Relaxed surfaces of Al3O4 (P21/m)

Miller indices refer to the conventional cell with roughly a = 25.6 Å, b = 2.9 Å, c = 5.6 Å, beta = 90.5°. A slab's termination, or an adsorbate's site, needn't be the most stable one. Unless it was free, the lattice is the bulk crystal's, which may come from another functional.

A (100) slab (36 Al and 48 O atoms), relaxed in r2SCAN+rVV10 with the first 52 atoms held:
84
Lattice="2.9 0 0 0 11.1587 0 0 0 37.9987" pbc="T T F"
O 2.175 2.644 11.738
O 2.175 8.223 11.738
O 2.175 5.298 11.818
O 2.175 10.878 11.818
Al 0.725 5.362 12.802
Al 0.725 10.942 12.802
O 0.725 1.328 13.623
Al 2.175 2.504 13.602
O 0.725 6.908 13.623
Al 2.175 8.083 13.602
O 0.725 3.856 13.775
O 0.725 9.436 13.775
O 2.175 2.675 15.529
O 2.175 8.254 15.529
Al 0.725 4.03 15.702
O 2.175 5.202 15.672
Al 0.725 9.609 15.702
O 2.175 10.781 15.672
Al 2.175 1.166 16.492
Al 2.175 6.746 16.492
O 0.725 1.217 17.475
O 0.725 6.796 17.475
O 0.725 3.9 17.567
O 0.725 9.479 17.567
Al 2.175 3.951 18.55
Al 2.175 9.53 18.55
Al 0.725 1.089 19.339
Al 0.725 6.668 19.339
O 2.175 5.495 19.371
O 2.175 11.074 19.371
O 2.175 2.441 19.512
O 2.175 8.021 19.512
O 0.725 1.262 21.268
O 0.725 6.842 21.268
Al 2.175 2.615 21.441
O 0.725 3.788 21.409
Al 2.175 8.194 21.441
O 0.725 9.368 21.409
Al 0.725 5.332 22.23
Al 0.725 10.912 22.23
O 2.175 5.383 23.213
O 2.175 10.962 23.213
O 2.175 2.487 23.305
O 2.175 8.066 23.305
Al 0.725 2.537 24.288
Al 0.725 8.117 24.288
O 0.725 4.081 25.108
Al 2.175 5.253 25.078
O 0.725 9.66 25.108
Al 2.175 10.833 25.078
O 0.725 1.029 25.251
O 0.725 6.608 25.251
Al 0.725 1.138 7.044
Al 0.725 6.718 7.044
Al 0.725 3.974 7.658
Al 0.725 9.553 7.658
O 0.725 4.103 9.776
O 0.725 9.682 9.776
O 0.725 1.033 9.933
O 0.725 6.612 9.933
Al 2.175 5.423 9.96
Al 2.175 11.002 9.96
Al 0.725 2.591 10.749
Al 0.725 8.171 10.749
O 2.175 5.429 27.005
O 2.175 11.008 27.005
O 2.175 2.354 27.129
O 2.175 7.933 27.129
Al 0.725 1.192 27.199
Al 0.725 6.771 27.199
Al 2.175 3.903 27.916
Al 2.175 9.482 27.916
O 0.725 3.94 28.884
O 0.725 9.519 28.884
O 0.725 1.095 29.087
O 0.725 6.674 29.087
Al 2.175 1.113 30.103
Al 2.175 6.693 30.103
Al 0.725 3.914 30.702
Al 0.725 9.493 30.702
O 2.175 2.691 30.929
O 2.175 8.27 30.929
O 2.175 5.128 30.955
O 2.175 10.707 30.955

A (21-1) slab (90 Al and 120 O atoms), relaxed in r2SCAN+rVV10 with the first 84 atoms held:
210
Lattice="6.288 0 0 2.7809 26.5003 0 0 0 27.247" pbc="T T F"
Al 3.153 5.922 11.168
O 1.358 9.868 11.168
Al 4.238 17.885 11.24
O 5.231 2.075 11.301
Al 6.362 5.151 11.342
O 5.363 20.956 11.279
Al 7.446 17.092 11.417
O 5.813 11.807 11.509
Al 5.077 0.162 11.565
O 3.268 4.098 11.559
O 3.646 22.814 11.696
Al 4.778 25.892 11.738
O 1.444 6.085 11.897
O 5.55 8.19 12.024
Al 3.494 20.904 11.962
O 7.972 24.838 11.955
O 5.558 17.005 12.096
Al 6.699 20.123 12.135
O 3.367 0.326 12.293
Al 1.797 14.211 12.275
O 1.184 2.42 12.422
O 3.713 10.165 12.358
Al 5.535 15.036 12.44
O 3.619 19.081 12.357
Al 6.921 9.124 12.58
O 1.774 12.242 12.619
O 8.07 21.057 12.691
O 5.648 4.408 12.76
Al 3.838 8.343 12.753
O 5.888 23.162 12.818
Al 2.554 3.355 12.977
O 3.686 6.433 13.018
Al 5.762 2.584 13.15
O 7.807 17.44 13.205
O 4.064 25.149 13.156
Al 6.174 12.155 13.298
O 5.608 0.672 13.414
O 1.969 8.291 13.436
Al 7.258 24.096 13.373
Al 3.094 11.362 13.475
O 5.974 19.378 13.547
Al 4.179 23.324 13.547
Al 1.815 6.38 13.7
O 6.309 10.326 13.7
O 3.893 2.532 13.833
Al 2.9 18.342 13.772
O 4.025 21.414 13.811
Al 5.025 5.608 13.874
Al 6.109 17.55 13.949
O 4.475 12.264 14.042
Al 3.74 0.62 14.097
O 1.93 4.555 14.091
O 8.596 23.272 14.229
Al 3.44 26.35 14.27
O 6.394 6.542 14.429
Al 8.445 21.361 14.494
O 6.634 25.296 14.487
O 4.212 8.647 14.556
O 4.22 17.462 14.628
Al 5.362 20.58 14.667
O 2.029 0.784 14.825
Al 6.747 14.669 14.807
O 2.376 10.623 14.89
O 2.281 19.539 14.889
O 6.135 2.878 14.954
Al 4.198 15.493 14.972
Al 5.583 9.582 15.112
O 6.725 12.7 15.151
O 6.733 21.515 15.223
O 4.311 4.866 15.292
Al 2.5 8.801 15.285
O 4.551 23.62 15.35
Al 1.217 3.812 15.509
O 2.349 6.89 15.551
Al 4.425 3.042 15.682
O 6.47 17.898 15.738
O 2.727 25.607 15.688
Al 4.836 12.612 15.83
O 4.271 1.129 15.946
Al 5.92 24.554 15.905
O 6.92 8.748 15.968
Al 1.757 11.82 16.007
O 4.636 19.836 16.079
Al 2.842 23.782 16.079
O 2.056 7.669 6.951
O 5.485 8.97 7.19
O 3.98 1.866 7.327
Al 3.567 8.357 7.516
O 1.131 3.134 7.565
Al 6.739 7.531 7.683
O 2.373 22.592 7.713
Al 5.492 2.537 7.901
O 6.313 5.737 7.959
O 4.525 11.667 7.98
O 4.429 16.96 8.031
O 5.831 23.864 7.956
Al 2.379 1.739 8.074
Al 2.137 14.185 8.21
Al 5.696 10.369 8.328
Al 3.889 23.255 8.283
Al 4.663 13.439 8.37
O 7.713 18.071 8.438
O 4.724 26.454 8.353
O 2.812 9.61 8.531
Al 2.686 11.455 8.487
Al 7.061 22.458 8.464
Al 1.293 4.614 8.621
O 4.423 7.29 8.579
Al 2.806 16.749 8.696
O 6.645 20.663 8.747
Al 4.593 5.542 8.818
Al 5.915 17.469 8.772
O 4.717 3.757 8.949
O 7.154 11.212 8.915
O 6.339 1.501 8.989
Al 5.994 25.334 9.016
Al 3.011 26.259 9.22
O 2.768 5.408 9.255
O 4.748 22.21 9.346
O 3.129 24.476 9.34
O 6.896 7.92 9.435
Al 7.905 19.568 9.451
Al 4.92 20.451 9.591
O 7.468 26.133 9.656
O 2.525 2.114 9.84
O 5.067 18.673 9.828
O 5.04 9.728 9.858
O 6.581 16.323 9.945
Al 2.045 8.784 9.96
Al 6.513 14.527 9.978
O 3.095 20.361 10.054
O 0.662 3.984 10.192
Al 5.162 7.938 10.227
O 7.223 22.845 10.229
O 3.006 11.752 10.25
Al 3.95 2.974 10.384
Al 0.798 2.177 10.61
O 5.014 6 10.567
O 2.86 17.014 10.565
O 5.36 24.714 10.591
Al 7.502 11.612 10.756
Al 8.644 23.71 10.776
O 3.271 7.848 10.894
Al 4.406 10.929 10.947
O 0.647 0.224 10.966
O 7.313 18.92 11.025
Al 5.496 22.9 10.987
O 4.97 10.784 16.222
O 2.566 2.98 16.281
Al 6.787 6.804 16.26
Al 7.876 18.775 16.3
O 2.723 21.857 16.353
Al 3.638 5.994 16.471
Al 4.78 18.092 16.491
Al 2.415 1.027 16.637
O 0.634 4.991 16.656
O 3.135 12.69 16.682
O 7.268 23.705 16.68
Al 5.552 0.23 16.863
O 5.059 6.859 17.018
O 2.988 17.952 16.997
Al 7.12 21.766 17.02
O 5.332 25.72 17.055
O 2.899 9.344 17.193
O 5.701 13.382 17.302
Al 5.77 15.177 17.269
Al 3.95 20.92 17.287
O 0.689 1.09 17.407
O 7.216 11.032 17.419
O 7.243 19.977 17.389
O 4.814 3.572 17.591
Al 1.075 9.253 17.656
Al 4.377 10.136 17.796
O 5.387 21.784 17.812
O 2.866 5.228 17.907
O 1.246 7.495 17.901
Al 2.984 3.445 18.027
O 3.226 24.296 17.992
Al 6.289 4.37 18.231
O 3.163 1.703 18.258
O 5.129 18.492 18.332
O 7.565 25.948 18.298
Al 7.69 24.163 18.429
O 5.638 9.041 18.5
Al 6.367 12.235 18.475
Al 3.188 12.956 18.551
Al 4.702 25.091 18.626
O 3.182 20.095 18.716
O 7.859 22.415 18.668
Al 5.221 7.246 18.783
O 4.57 11.634 18.809
Al 3.308 18.249 18.76
O 1.27 3.251 18.894
Al 7.62 16.266 18.877
Al 6.587 19.335 18.919
Al 2.106 6.449 18.964
Al 3.857 15.519 19.037
Al 0.835 1.465 19.173
O 1.566 12.745 19.216
Al 4.01 0.667 19.346
O 6.451 5.84 19.291
O 7.758 18.037 19.267
O 5.969 23.967 19.288
O 3.622 7.112 19.534
Al 5.543 22.173 19.564
O 2.083 0.07 19.682
Al 2.428 21.347 19.731
O 5.521 1.338 19.92
O 6.797 20.734 20.057
O 3.939 22.035 20.296
